Relaxed structures: Mg2CuGaSe4

In Mg2CuGaSe4, one Se atom in 20 was replaced by S or Cl. All runs used one cell of 40 atoms, in which the atoms and the lattice relaxed.

Mg2CuGaSe4 (I-42m), relaxed in HSE06:
{"group": "I-42m", "cell": {"a": 5.809, "c": 11.513}, "sites": [["Cu", "2a", 0, 0, 0], ["Ga", "2b", 0, 0, 0.5], ["Mg", "4d", 0, 0.5, 0.25], ["Se", "8i", 0.2459, 0.2459, 0.3831]]}

S substituting for Se in Mg2CuGaSe4 (I-42m), 1 in 20, relaxed in HSE06:
40
Lattice="-8.6945 -2.9005 -5.742 -2.8939 8.6919 -5.7436 8.6918 2.9035 -5.7395" pbc="T T T"
Mg -2.899 5.814 -14.364
Mg 0.003 8.708 -14.362
Se -4.3 4.315 -12.831
Se -1.465 7.277 -12.825
Se 1.479 10.137 -12.831
Ga -2.861 2.865 -11.517
Cu -5.773 5.789 -11.473
Cu 0.014 5.794 -11.494
Ga 2.899 8.698 -11.489
Se -4.302 1.463 -10.162
Se 1.454 1.461 -10.165
Se -1.458 4.305 -10.163
Se 4.335 10.141 -10.171
Se -7.265 4.318 -10.143
Se -4.324 7.282 -10.117
Se 1.473 7.273 -10.141
Mg -2.892 -0.007 -8.614
Mg -5.791 2.879 -8.629
Mg 0.007 2.891 -8.614
Mg -2.891 5.775 -8.626
Mg 2.898 5.802 -8.609
Mg -0.004 8.69 -8.604
Se -4.357 -1.437 -7.081
Se -7.211 1.404 -7.089
Se -1.426 1.425 -7.082
Se -4.371 4.355 -7.091
Se 1.418 4.375 -7.083
S 7.189 4.41 -7.085
Se -1.448 7.223 -7.083
Cu 8.602 2.993 -5.838
Ga -5.78 -0.009 -5.729
Ga 0 0.003 -5.729
Cu -2.9 2.896 -5.73
Cu 2.882 2.894 -5.733
Ga -0.014 5.795 -5.733
Se -4.354 1.415 -4.375
Se 1.406 1.437 -4.37
Se -1.422 4.355 -4.377
Mg -2.845 0.05 -2.804
Mg -0.05 2.854 -2.801

S substituting for Se in Mg2CuGaSe4 (I-42m), 1 in 20, relaxed in PBEsol:
40
Lattice="-8.5893 -2.868 -5.7475 -2.8565 8.5862 -5.7485 8.5884 2.8695 -5.7469" pbc="T T T"
Mg -2.862 5.746 -14.38
Mg 0.006 8.603 -14.379
Se -4.271 4.289 -12.824
Se -7.132 7.135 -12.818
Se -1.415 7.16 -12.82
Ga -2.823 2.829 -11.526
Cu -5.698 5.715 -11.486
Cu 0.017 5.722 -11.507
Ga 2.866 8.594 -11.501
Se -4.276 1.417 -10.191
Se 1.407 1.411 -10.202
Se -7.147 4.292 -10.173
Se -1.409 4.279 -10.192
Se 1.431 7.157 -10.172
Se 4.315 10.05 -10.207
Se -4.297 7.164 -10.148
Mg -2.855 -0.009 -8.623
Mg -5.719 2.842 -8.636
Mg 0.011 2.852 -8.622
Mg -2.855 5.7 -8.634
Mg 2.866 5.732 -8.618
Mg -0.002 8.584 -8.614
Se -7.148 1.41 -7.075
Se -1.436 1.435 -7.068
Se 4.292 1.456 -7.076
Se -4.29 4.273 -7.075
Se 1.428 4.298 -7.07
S 7.132 4.33 -7.069
Se -1.461 7.165 -7.072
Ga -5.709 -0.014 -5.733
Ga 0.002 0.002 -5.736
Cu -2.863 2.858 -5.731
Cu 2.848 2.863 -5.741
Ga -0.016 5.728 -5.737
Se -4.272 1.42 -4.396
Se 1.418 1.45 -4.397
Se -1.43 4.274 -4.398
Mg -2.804 0.046 -2.803
Mg -0.047 2.816 -2.801
Cu -0.093 0.092 -0.112

S substituting for Se in Mg2CuGaSe4 (I-42m), 1 in 20, relaxed in r2SCAN:
40
Lattice="-8.6486 -2.8863 -5.7393 -2.8776 8.6456 -5.7405 8.6468 2.8884 -5.7377" pbc="T T T"
Mg -2.883 5.783 -14.358
Mg 0.005 8.662 -14.357
Se -4.288 4.303 -12.817
Se -7.198 7.202 -12.811
Se -1.442 7.225 -12.813
Ga -2.844 2.849 -11.51
Cu -5.741 5.757 -11.469
Cu 0.015 5.762 -11.489
Ga 2.885 8.652 -11.484
Se -4.292 1.442 -10.164
Se 1.433 1.439 -10.171
Se -1.436 4.295 -10.164
Se 4.327 10.101 -10.175
Se -7.213 4.307 -10.145
Se -4.312 7.229 -10.121
Se 1.454 7.221 -10.145
Mg -2.876 -0.008 -8.61
Mg -5.76 2.863 -8.623
Mg 0.008 2.874 -8.61
Mg -2.876 5.743 -8.621
Mg 2.884 5.77 -8.605
Mg -0.002 8.644 -8.601
Se -7.185 1.407 -7.077
Se -1.431 1.43 -7.071
Se 4.337 1.45 -7.077
Se -4.334 4.318 -7.078
Se 1.423 4.34 -7.071
S 7.166 4.373 -7.071
Se -1.454 7.199 -7.073
Cu 8.553 2.981 -5.847
Ga -5.749 -0.011 -5.726
Ga 0.001 0.003 -5.728
Cu -2.883 2.879 -5.726
Cu 2.868 2.88 -5.731
Ga -0.015 5.766 -5.729
Se -4.318 1.419 -4.38
Se 1.413 1.442 -4.378
Se -1.427 4.319 -4.381
Mg -2.828 0.048 -2.802
Mg -0.048 2.837 -2.8

Cl substituting for Se in Mg2CuGaSe4 (I-42m), 1 in 20, spin-polarized, relaxed in HSE06:
40
Lattice="-8.6976 -2.8764 -5.7628 -2.9471 8.7295 -5.7411 8.7482 2.8295 -5.8153" pbc="T T T"
Mg -2.915 5.793 -14.445
Mg 0.019 8.713 -14.426
Se -4.439 4.432 -12.924
Se -1.479 7.279 -12.923
Ga -2.918 8.687 -11.564
Ga 2.912 8.699 -11.571
Ga -2.984 2.955 -11.528
Cu -5.904 5.833 -11.541
Cu -0.043 5.806 -11.528
Cu -11.335 5.578 -11.237
Se 1.487 1.473 -10.176
Se -4.341 7.239 -10.23
Se 1.47 7.281 -10.228
Se 4.295 10.152 -10.188
Se -4.415 1.479 -10.097
Se -7.312 4.36 -10.131
Se -1.474 4.384 -10.129
Mg -2.921 0.017 -8.65
Mg 2.891 5.8 -8.679
Mg 0 8.692 -8.662
Mg -5.872 2.906 -8.573
Mg -0.022 2.918 -8.643
Mg -2.928 5.811 -8.622
Se 4.471 1.444 -7.181
Se -4.417 -1.394 -7.106
Se -7.349 1.43 -7.069
Se -1.43 1.421 -7.108
Se -4.415 4.407 -7.073
Se 1.45 4.356 -7.109
Se -1.389 7.193 -7.098
Ga -5.843 0.04 -5.767
Cu 2.966 2.889 -5.796
Cu -2.914 2.908 -5.748
Ga 0.025 5.764 -5.738
Se 1.5 1.371 -4.503
Se -4.411 1.461 -4.391
Se -1.447 4.371 -4.377
Mg -2.844 -0.028 -3.007
Mg 0.072 2.839 -2.989
Cl -1.198 1.209 -1.783

Cl substituting for Se in Mg2CuGaSe4 (I-42m), 1 in 20, spin-polarized, relaxed in PBEsol:
40
Lattice="-8.6096 -2.8428 -5.7443 -2.9169 8.6356 -5.7272 8.6535 2.804 -5.7912" pbc="T T T"
Mg -2.89 5.756 -14.416
Mg 0.006 8.626 -14.391
Se -4.442 4.448 -12.876
Se -1.449 7.188 -12.859
Ga -2.965 2.93 -11.55
Cu -5.853 5.796 -11.485
Cu -0.044 5.761 -11.504
Ga -2.903 8.604 -11.52
Ga 2.88 8.602 -11.539
Cu -11.246 5.555 -11.28
Se 1.437 1.439 -10.172
Se -1.438 4.346 -10.159
Se -4.333 7.154 -10.189
Se 1.424 7.177 -10.218
Se 4.277 10.082 -10.196
Se -4.381 1.436 -10.123
Se -7.206 4.337 -10.12
Mg -2.89 0.019 -8.632
Mg -5.794 2.869 -8.563
Mg -0.034 2.888 -8.624
Mg -2.893 5.732 -8.613
Mg 2.847 5.744 -8.646
Mg 0.003 8.595 -8.63
Se -4.345 -1.393 -7.062
Se -1.454 1.44 -7.064
Se 4.382 1.453 -7.129
Se 1.461 4.267 -7.07
Se -1.386 7.112 -7.068
Se -7.29 1.464 -7.024
Se -4.332 4.322 -7.037
Cu 2.915 2.835 -5.771
Ga -5.776 0.055 -5.74
Cu -2.882 2.877 -5.723
Ga 0.031 5.684 -5.712
Se 1.489 1.383 -4.478
Se -4.327 1.481 -4.377
Se -1.457 4.286 -4.366
Mg -2.811 -0.005 -2.945
Mg 0.064 2.809 -2.931
Cl -1.139 1.159 -1.634

Cl substituting for Se in Mg2CuGaSe4 (I-42m), 1 in 20, spin-polarized, relaxed in r2SCAN:
40
Lattice="-8.6557 -2.8584 -5.7434 -2.9368 8.6877 -5.7223 8.7073 2.8116 -5.7977" pbc="T T T"
Mg -2.902 5.772 -14.403
Mg 0.012 8.672 -14.383
Se -4.447 4.444 -12.877
Se -1.466 7.236 -12.869
Ga -2.98 2.946 -11.526
Cu -5.89 5.823 -11.496
Cu -0.043 5.782 -11.495
Ga -2.913 8.65 -11.522
Ga 2.896 8.652 -11.534
Cu -11.291 5.565 -11.229
Se 1.466 1.451 -10.16
Se -4.343 7.201 -10.193
Se 1.448 7.23 -10.202
Se 4.289 10.117 -10.171
Se -4.401 1.468 -10.09
Se -7.268 4.354 -10.105
Se -1.464 4.365 -10.126
Mg -2.905 0.021 -8.634
Mg -5.838 2.896 -8.552
Mg -0.029 2.901 -8.627
Mg -2.916 5.776 -8.605
Mg 2.873 5.769 -8.649
Mg -0.003 8.645 -8.633
Se -4.386 -1.389 -7.08
Se -1.44 1.43 -7.078
Se 4.434 1.447 -7.147
Se 1.451 4.313 -7.083
Se -1.389 7.152 -7.071
Se -7.322 1.449 -7.035
Se -4.379 4.372 -7.041
Cu 2.944 2.866 -5.779
Ga -5.811 0.049 -5.742
Cu -2.898 2.894 -5.726
Ga 0.025 5.724 -5.715
Se 1.499 1.378 -4.487
Se -4.37 1.472 -4.372
Se -1.455 4.328 -4.357
Mg -2.824 -0.015 -2.97
Mg 0.07 2.821 -2.956
Cl -1.126 1.144 -1.723
